Relaxed point defects in C7Nb8Zr3 (P-3m1)

Each is one defect in a periodic cell, named by the atoms that it adds and removes. Nearby atoms may have rearranged, and its site needn't be the most stable one. Unless it was free, the lattice is the bulk crystal's, which may come from another functional.

Cu in place of one Zr atom (C49CuNb56Zr20), relaxed in r2SCAN:
126
Lattice="-7.9911 -2.7682 0 6.3929 -5.5364 0 0 0 28.0195" pbc="T T T"
C -3.197 -5.536 0.007
C 0 -5.535 0.007
C 3.197 -5.536 0.007
C -4.793 -2.768 0.007
C -1.598 -2.768 0.008
C 1.598 -2.769 0.007
C -0.001 -0.001 0.007
Nb 0 -7.382 1.224
Nb -4.795 -4.617 1.236
Nb -1.597 -4.613 1.233
Nb 1.601 -4.612 1.236
Nb 4.792 -4.612 1.236
Nb -3.197 -1.847 1.233
Nb -0.001 -1.845 1.233
Nb -1.585 -6.469 3.721
Nb 1.583 -6.465 3.721
Nb -6.391 -3.675 3.721
Nb -3.191 -3.697 3.715
Nb 0.002 -3.684 3.715
Nb 3.196 -3.691 3.717
Nb -1.606 -0.924 3.715
C 0.001 -5.502 4.822
C -4.765 -2.786 4.822
C -0.03 -0.016 4.822
C -3.186 -5.544 4.872
C 3.184 -5.542 4.872
C -1.598 -2.768 4.868
C 1.6 -2.755 4.872
Cu 0 -7.382 5.863
Zr -4.812 -4.581 6.32
Zr -1.588 -4.647 6.32
Zr 1.579 -4.645 6.32
Zr 4.831 -4.615 6.32
Zr -3.23 -1.837 6.32
Zr 0.024 -1.82 6.32
C -1.645 -6.429 7.817
C 1.648 -6.433 7.817
C -6.396 -3.747 7.817
C -3.213 -3.677 7.754
C -0.003 -3.712 7.754
C 3.196 -3.691 7.761
C -1.578 -0.915 7.754
Nb -1.557 -8.284 8.885
Nb -0.003 -5.583 8.885
Nb -3.211 -5.519 8.923
Nb 3.219 -5.532 8.923
Nb -1.598 -2.768 8.914
Nb 1.59 -2.79 8.923
Nb -4.834 -2.743 8.885
Nb 0 -7.382 11.412
Nb -4.796 -4.613 11.402
Nb -1.599 -4.611 11.397
Nb 1.599 -4.615 11.402
Nb 4.796 -4.612 11.402
Nb -3.194 -1.846 11.397
Nb -0.002 -1.847 11.397
C -1.598 -6.459 12.558
C 1.598 -6.459 12.558
C -6.393 -3.691 12.558
C -3.195 -3.692 12.559
C 0 -3.689 12.559
C 3.196 -3.691 12.557
C -1.6 -0.924 12.559
Zr -3.197 -5.535 14.01
Zr 0 -5.535 14.013
Zr 3.198 -5.536 14.01
Zr -4.793 -2.769 14.013
Zr -1.598 -2.768 14.005
Zr 1.597 -2.77 14.01
Zr -0.001 -0.001 14.013
C 0 -7.382 15.461
C -4.795 -4.613 15.461
C -1.598 -4.614 15.461
C 1.598 -4.614 15.461
C 4.795 -4.614 15.461
C -3.196 -1.845 15.461
C 0 -1.846 15.461
Nb -1.599 -6.459 16.622
Nb 1.599 -6.459 16.622
Nb -6.393 -3.691 16.622
Nb -3.196 -3.69 16.621
Nb -0.001 -3.691 16.621
Nb 3.196 -3.691 16.621
Nb -1.598 -0.923 16.621
Nb -3.196 -5.536 19.104
Nb 0 -5.537 19.103
Nb 3.196 -5.537 19.104
Nb -4.795 -2.768 19.103
Nb -1.598 -2.768 19.104
Nb 1.598 -2.768 19.104
Nb 0 0 19.103
C 0 -7.382 20.263
C -4.795 -4.614 20.263
C -1.598 -4.614 20.263
C 1.598 -4.614 20.263
C 4.795 -4.613 20.263
C -3.196 -1.846 20.263
C 0 -1.845 20.263
Zr -1.598 -6.459 21.712
Zr 1.598 -6.459 21.712
Zr -6.393 -3.691 21.712
Zr -3.197 -3.691 21.712
Zr 0 -3.691 21.712
Zr 3.196 -3.691 21.71
Zr -1.598 -0.922 21.712
C -3.196 -5.536 23.166
C 0 -5.537 23.166
C 3.197 -5.537 23.166
C -4.795 -2.768 23.166
C -1.598 -2.768 23.166
C 1.598 -2.768 23.166
C 0 0 23.166
Nb 0 -7.382 24.321
Nb -4.795 -4.614 24.32
Nb -1.598 -4.614 24.32
Nb 1.599 -4.614 24.32
Nb 4.795 -4.613 24.32
Nb -3.196 -1.845 24.32
Nb 0 -1.846 24.32
Nb -1.6 -6.46 26.797
Nb 1.598 -6.457 26.797
Nb -6.391 -3.692 26.797
Nb -3.193 -3.694 26.801
Nb 0.001 -3.687 26.801
Nb 3.196 -3.691 26.805
Nb -1.602 -0.924 26.801

Cu in place of one Nb atom (C49CuNb55Zr21), relaxed in r2SCAN:
126
Lattice="-7.9911 -2.7682 0 6.3929 -5.5364 0 0 0 28.0195" pbc="T T T"
C -3.186 -5.547 0.017
C 3.182 -5.54 0.017
C -1.598 -2.768 0.008
C 1.602 -2.754 0.017
Nb -4.791 -4.577 1.212
Nb -1.566 -4.639 1.225
Nb 1.565 -4.629 1.212
Nb 4.825 -4.635 1.212
Nb -3.234 -1.861 1.225
Nb 0.005 -1.805 1.225
Cu 0 -7.382 1.26
Nb -1.593 -6.47 3.693
Nb 1.587 -6.458 3.693
Nb -6.386 -3.681 3.693
Nb -3.191 -3.685 3.696
Nb -0.008 -3.689 3.696
Nb 3.196 -3.691 3.688
Nb -1.596 -0.93 3.696
C -3.19 -5.548 4.834
C -0.002 -5.524 4.845
C 3.184 -5.536 4.834
C -4.783 -2.773 4.845
C 1.605 -2.757 4.834
C -0.009 -0.008 4.845
C -1.598 -2.768 4.853
Zr 0 -7.382 6.308
Zr -4.793 -4.613 6.296
Zr -1.596 -4.616 6.298
Zr 1.597 -4.613 6.296
Zr 4.795 -4.615 6.296
Zr -3.2 -1.846 6.298
Zr 0.001 -1.842 6.298
C -1.598 -6.461 7.749
C 1.596 -6.459 7.749
C -6.391 -3.689 7.749
C 3.196 -3.691 7.749
C -3.195 -3.69 7.753
C -0.001 -3.69 7.753
C -1.599 -0.924 7.753
Nb -3.198 -5.536 8.907
Nb -0.001 -5.535 8.912
Nb 3.197 -5.535 8.907
Nb -4.793 -2.768 8.912
Nb -1.598 -2.768 8.905
Nb 1.599 -2.77 8.907
Nb 0 -0.001 8.912
Nb 0 -7.382 11.396
Nb -4.795 -4.613 11.396
Nb -1.598 -4.614 11.396
Nb 1.598 -4.614 11.396
Nb 4.795 -4.614 11.396
Nb -3.197 -1.846 11.396
Nb 0 -1.845 11.396
C -1.598 -6.459 12.556
C 1.598 -6.46 12.556
C -6.393 -3.691 12.556
C -3.197 -3.691 12.556
C 0 -3.691 12.556
C 3.196 -3.691 12.556
C -1.598 -0.923 12.556
Zr -3.196 -5.536 14.008
Zr 0 -5.537 14.008
Zr 3.196 -5.537 14.008
Zr -4.795 -2.768 14.008
Zr -1.598 -2.768 14.009
Zr 1.598 -2.768 14.008
Zr 0 0 14.008
C 0 -7.382 15.461
C -4.795 -4.614 15.461
C -1.598 -4.614 15.46
C 1.598 -4.614 15.461
C 4.795 -4.614 15.461
C -3.197 -1.845 15.46
C 0 -1.845 15.46
Nb -1.598 -6.459 16.622
Nb 1.598 -6.459 16.622
Nb -6.393 -3.691 16.622
Nb -3.197 -3.691 16.621
Nb 0 -3.691 16.621
Nb 3.196 -3.691 16.62
Nb -1.598 -0.923 16.621
Nb -3.197 -5.537 19.107
Nb -0.001 -5.536 19.107
Nb 3.196 -5.536 19.107
Nb -4.794 -2.768 19.107
Nb -1.598 -2.768 19.108
Nb 1.599 -2.768 19.107
Nb 0 -0.001 19.107
C 0 -7.382 20.267
C -4.795 -4.614 20.268
C -1.598 -4.614 20.267
C 1.599 -4.614 20.268
C 4.795 -4.613 20.268
C -3.197 -1.845 20.267
C 0 -1.845 20.267
Zr -1.599 -6.458 21.715
Zr 1.6 -6.459 21.715
Zr -6.394 -3.692 21.715
Zr -3.196 -3.692 21.719
Zr 0.001 -3.69 21.719
Zr 3.196 -3.691 21.724
Zr -1.6 -0.923 21.719
C -1.597 -8.303 23.175
C -3.199 -5.535 23.17
C 0.001 -5.538 23.175
C 3.199 -5.535 23.17
C -4.796 -2.768 23.175
C -1.598 -2.768 23.173
C 1.598 -2.771 23.17
Nb 0 -7.382 24.323
Nb -4.796 -4.612 24.333
Nb -1.6 -4.615 24.33
Nb 1.597 -4.616 24.333
Nb 4.797 -4.613 24.333
Nb -3.197 -1.844 24.33
Nb 0.002 -1.846 24.33
Nb -1.555 -6.486 26.843
Nb 1.553 -6.483 26.843
Nb -3.163 -3.731 26.774
Nb 3.196 -3.691 26.815
Nb -6.391 -3.64 26.843
Nb 0.018 -3.642 26.774
Nb -1.65 -0.931 26.774
C 0.006 -5.477 28.002
C -4.746 -2.803 28.002
C -0.055 -0.024 28.002

Cu in place of one C atom (C48CuNb56Zr21), relaxed in r2SCAN:
126
Lattice="-7.9911 -2.7682 0 6.3929 -5.5364 0 0 0 28.0195" pbc="T T T"
Nb 0 -7.383 1.208
Nb -4.796 -4.613 1.203
Nb -1.597 -4.613 1.208
Nb 1.6 -4.612 1.203
Nb 4.793 -4.613 1.208
Nb -3.196 -1.845 1.205
Nb 0 -1.847 1.203
Nb -1.598 -6.459 3.69
Nb 1.604 -6.452 3.673
Nb -6.394 -3.699 3.679
Nb -3.205 -3.689 3.673
Nb 0.008 -3.688 3.679
Nb 3.19 -3.686 3.679
Nb -1.595 -0.931 3.673
C -3.2 -5.538 4.845
C 0.001 -5.533 4.845
C 3.199 -5.535 4.842
C -4.797 -2.767 4.842
C -1.598 -2.771 4.842
C 1.598 -2.768 4.834
C 0.003 -0.002 4.845
Zr 0.053 -7.412 6.234
Zr -1.599 -4.553 6.234
Zr 4.742 -4.644 6.234
Zr -4.79 -4.621 6.303
Zr 1.59 -4.614 6.303
Zr -3.196 -1.845 6.298
Zr 0.004 -1.838 6.303
C 1.625 -6.444 7.763
C -6.401 -3.694 7.762
C -3.223 -3.675 7.763
C 0.007 -3.697 7.762
C 3.198 -3.682 7.762
C -1.598 -0.954 7.763
Cu -1.598 -6.459 7.962
Nb 3.261 -5.521 8.901
Nb -1.618 -2.832 8.901
Nb 1.598 -2.768 8.921
Nb -4.84 -2.719 8.901
Nb -3.394 -5.414 9.041
Nb 0.204 -5.427 9.041
Nb -0.007 -0.232 9.041
Nb -0.003 -7.382 11.43
Nb -4.814 -4.603 11.416
Nb -1.597 -4.616 11.43
Nb 1.618 -4.602 11.416
Nb 4.796 -4.611 11.43
Nb 0 -1.868 11.416
Nb -3.196 -1.845 11.392
C -1.598 -6.459 12.579
C 1.602 -6.462 12.572
C -6.398 -3.689 12.587
C -3.196 -3.686 12.572
C 0.001 -3.696 12.587
C 3.201 -3.687 12.587
C -1.603 -0.925 12.572
Zr -3.196 -5.533 14.026
Zr 0.003 -5.538 14.026
Zr 3.198 -5.539 14.025
Zr -4.793 -2.766 14.025
Zr -1.601 -2.768 14.025
Zr 1.598 -2.768 14.032
Zr -0.003 -0.001 14.026
C 0 -7.383 15.471
C -4.795 -4.613 15.471
C -1.597 -4.613 15.471
C 1.599 -4.614 15.471
C 4.794 -4.613 15.471
C -3.196 -1.845 15.467
C -0.001 -1.846 15.471
Nb -1.598 -6.459 16.633
Nb 1.598 -6.459 16.63
Nb -6.393 -3.69 16.63
Nb -3.197 -3.691 16.63
Nb -0.001 -3.692 16.63
Nb 3.198 -3.691 16.63
Nb -1.598 -0.923 16.63
Nb -3.196 -5.536 19.102
Nb 0 -5.537 19.102
Nb 3.197 -5.536 19.101
Nb -4.795 -2.768 19.101
Nb -1.598 -2.768 19.101
Nb 1.598 -2.768 19.102
Nb 0 0.001 19.102
C 0 -7.382 20.26
C -4.794 -4.613 20.259
C -1.598 -4.613 20.26
C 1.598 -4.614 20.259
C 4.794 -4.613 20.26
C -3.196 -1.845 20.259
C 0 -1.845 20.259
Zr -1.598 -6.459 21.705
Zr 1.598 -6.459 21.704
Zr -6.393 -3.691 21.704
Zr -3.196 -3.691 21.704
Zr 0 -3.691 21.704
Zr 3.196 -3.691 21.704
Zr -1.598 -0.923 21.704
C -3.196 -5.536 23.155
C 0 -5.536 23.155
C 3.196 -5.536 23.155
C -4.795 -2.769 23.155
C -1.598 -2.768 23.155
C 1.598 -2.768 23.155
C 0 0 23.155
Nb 0 -7.382 24.307
Nb -4.794 -4.614 24.307
Nb -1.598 -4.614 24.307
Nb 1.598 -4.614 24.307
Nb 4.795 -4.613 24.307
Nb -3.196 -1.845 24.307
Nb 0 -1.845 24.307
Nb -1.598 -6.459 26.779
Nb 1.598 -6.458 26.778
Nb -6.392 -3.69 26.776
Nb -3.197 -3.692 26.778
Nb -0.001 -3.691 26.776
Nb 3.197 -3.692 26.776
Nb -1.597 -0.923 26.778
C -3.196 -5.536 28.002
C 0 -5.537 28.002
C 3.198 -5.536 28.002
C -4.795 -2.767 28.002
C -1.599 -2.769 28.002
C 1.598 -2.768 28.001
C 0 0 28.002
